Relaxed structures: Fm-3m Pt(111) on P-3m1 Ta2C(0001)

9 cells of Pt(111) on 7 of Ta2C(0001), with [01-1] along [5-4-10]; the film is strained by −1.7% and −1.7% in the plane and +2.5% along its normal. The learned potential PET-MAD placed the film on the substrate, for up to three pairs of terminations. DFT then relaxed up to 6 Å on each side of the interface, with the rest of the substrate held and the rest of the film rigid, and the same atoms of each slab alone.

The interface (C21Pt54Ta42), relaxed in r2SCAN+rVV10:
117
Lattice="-1.5513 8.0609 0 -6.2052 -5.3739 0 0 0 40.32" pbc="T T F"
Ta -6.204 -1.787 6.995
Ta -3.101 -1.787 6.995
Ta -4.653 0.9 6.995
Ta -1.55 0.9 6.995
Ta -6.204 3.587 6.995
Ta -3.101 3.587 6.995
Ta -1.55 6.274 6.995
C -6.201 -5.37 8.262
C -4.649 -2.683 8.262
C -6.201 0.004 8.262
C -3.098 0.004 8.262
C -4.649 2.691 8.262
C -1.547 2.691 8.262
C -3.098 5.378 8.262
Ta -6.2 -3.579 9.507
Ta -4.649 -0.892 9.507
Ta -1.546 -0.892 9.507
Ta -6.2 1.795 9.507
Ta -3.098 1.795 9.507
Ta -4.649 4.482 9.507
Ta -1.546 4.482 9.507
Ta -6.205 -1.791 11.923
Ta -3.103 -1.791 11.923
Ta -4.654 0.896 11.923
Ta -1.551 0.896 11.923
Ta -6.205 3.583 11.923
Ta -3.103 3.583 11.923
Ta -1.551 6.269 11.923
C -4.654 -2.687 13.175
C -6.205 0 13.175
C -3.103 0 13.175
C 0 0 13.175
C -4.654 2.687 13.175
C -1.551 2.687 13.175
C -3.103 5.374 13.175
Ta -6.205 -3.583 14.427
Ta -4.654 -0.896 14.427
Ta -1.551 -0.896 14.427
Ta -6.205 1.791 14.427
Ta -3.103 1.791 14.427
Ta -4.654 4.478 14.427
Ta -1.551 4.478 14.427
Ta -6.219 -1.8 16.871
Ta -3.117 -1.803 16.868
Ta -4.655 0.883 16.863
Ta -1.555 0.871 16.875
Ta -6.199 3.575 16.872
Ta -3.1 3.559 16.87
Ta -1.545 6.268 16.869
C -4.67 -2.701 18.119
C -6.233 -0.004 18.12
C -3.103 -0.034 18.123
C -0.001 0.003 18.122
C -4.639 2.688 18.119
C -1.543 2.666 18.133
C -3.11 5.363 18.056
Ta -6.204 -3.593 19.373
Ta -4.695 -0.879 19.356
Ta -1.509 -0.948 19.364
Ta -3.118 1.736 19.368
Ta -6.169 1.802 19.359
Ta -4.642 4.517 19.364
Ta -1.615 4.453 19.362
Pt -4.699 0.848 21.516
Pt -3.099 5.333 21.523
Pt -4.088 -1.954 21.602
Pt -6.626 -0.963 21.622
Pt -2.17 0.053 21.63
Pt -7.382 1.76 21.621
Pt -5.251 3.444 21.624
Pt -2.554 2.737 21.652
Pt -6.232 -3.637 21.896
Pt -2.587 -1.512 23.972
Pt -5.149 -0.624 24.006
Pt -3.131 1.192 24.025
Pt -5.711 2.037 24.019
Pt -3.643 3.864 23.984
Pt -1.554 5.633 23.977
Pt -4.641 -3.316 24.083
Pt -0.55 0.249 24.096
Pt -1.047 2.982 24.092
Pt -4.644 5.092 26.346
Pt -5.675 -2.074 26.375
Pt -3.608 -0.283 26.352
Pt -6.201 0.598 26.354
Pt -1.552 1.504 26.377
Pt -4.139 2.405 26.356
Pt -6.717 3.286 26.375
Pt -2.07 4.194 26.351
Pt -2.582 6.863 26.356
Pt -6.207 -3.6 28.666
Pt -4.139 -1.809 28.666
Pt -6.724 -0.913 28.666
Pt -2.07 -0.018 28.666
Pt -4.656 0.878 28.666
Pt -7.241 1.773 28.666
Pt -2.588 2.669 28.666
Pt -5.173 3.565 28.666
Pt -3.105 5.356 28.666
Pt -4.655 -3.301 30.974
Pt -2.587 -1.509 30.974
Pt -5.173 -0.614 30.974
Pt -0.519 0.282 30.974
Pt -3.104 1.178 30.974
Pt -5.69 2.073 30.974
Pt -1.036 2.969 30.974
Pt -3.621 3.864 30.974
Pt -1.553 5.656 30.974
Pt -5.692 -2.105 33.322
Pt -3.624 -0.313 33.322
Pt -6.209 0.582 33.322
Pt -1.555 1.478 33.322
Pt -4.141 2.374 33.322
Pt -6.726 3.269 33.322
Pt -2.072 4.165 33.322
Pt -4.658 5.061 33.322
Pt -2.589 6.852 33.322

The strained slab of Fm-3m Pt(111) alone (Pt54), relaxed in r2SCAN+rVV10:
54
Lattice="-1.5513 8.0609 0 -6.2052 -5.3739 0 0 0 25.6" pbc="T T F"
Pt -6.077 -3.272 7.019
Pt -4.008 -1.481 7.019
Pt -6.594 -0.585 7.019
Pt -1.94 0.31 7.019
Pt -4.526 1.206 7.019
Pt -7.111 2.102 7.019
Pt -2.457 2.997 7.019
Pt -5.043 3.893 7.019
Pt -2.974 5.684 7.019
Pt -4.57 -3.101 9.355
Pt -2.502 -1.31 9.355
Pt -5.087 -0.414 9.355
Pt -0.433 0.482 9.355
Pt -3.019 1.377 9.355
Pt -5.604 2.273 9.355
Pt -0.95 3.169 9.355
Pt -3.536 4.064 9.355
Pt -1.467 5.856 9.355
Pt -5.643 -2.02 11.653
Pt -3.575 -0.229 11.653
Pt -6.16 0.667 11.653
Pt -1.506 1.562 11.653
Pt -4.092 2.458 11.653
Pt -6.677 3.354 11.653
Pt -2.023 4.249 11.653
Pt -4.609 5.145 11.653
Pt -2.541 6.936 11.653
Pt -6.202 -3.635 13.952
Pt -4.134 -1.843 13.952
Pt -6.719 -0.948 13.952
Pt -2.065 -0.052 13.952
Pt -4.651 0.844 13.952
Pt -7.236 1.739 13.952
Pt -2.582 2.635 13.952
Pt -5.168 3.531 13.952
Pt -3.1 5.322 13.952
Pt -4.65 -3.335 16.26
Pt -2.582 -1.544 16.26
Pt -5.167 -0.648 16.26
Pt -0.513 0.248 16.26
Pt -3.099 1.144 16.26
Pt -5.685 2.039 16.26
Pt -1.031 2.935 16.26
Pt -3.616 3.83 16.26
Pt -1.548 5.622 16.26
Pt -5.687 -2.139 18.608
Pt -3.619 -0.347 18.608
Pt -6.204 0.548 18.608
Pt -1.55 1.444 18.608
Pt -4.136 2.34 18.608
Pt -6.721 3.235 18.608
Pt -2.067 4.131 18.608
Pt -4.653 5.027 18.608
Pt -2.584 6.818 18.608
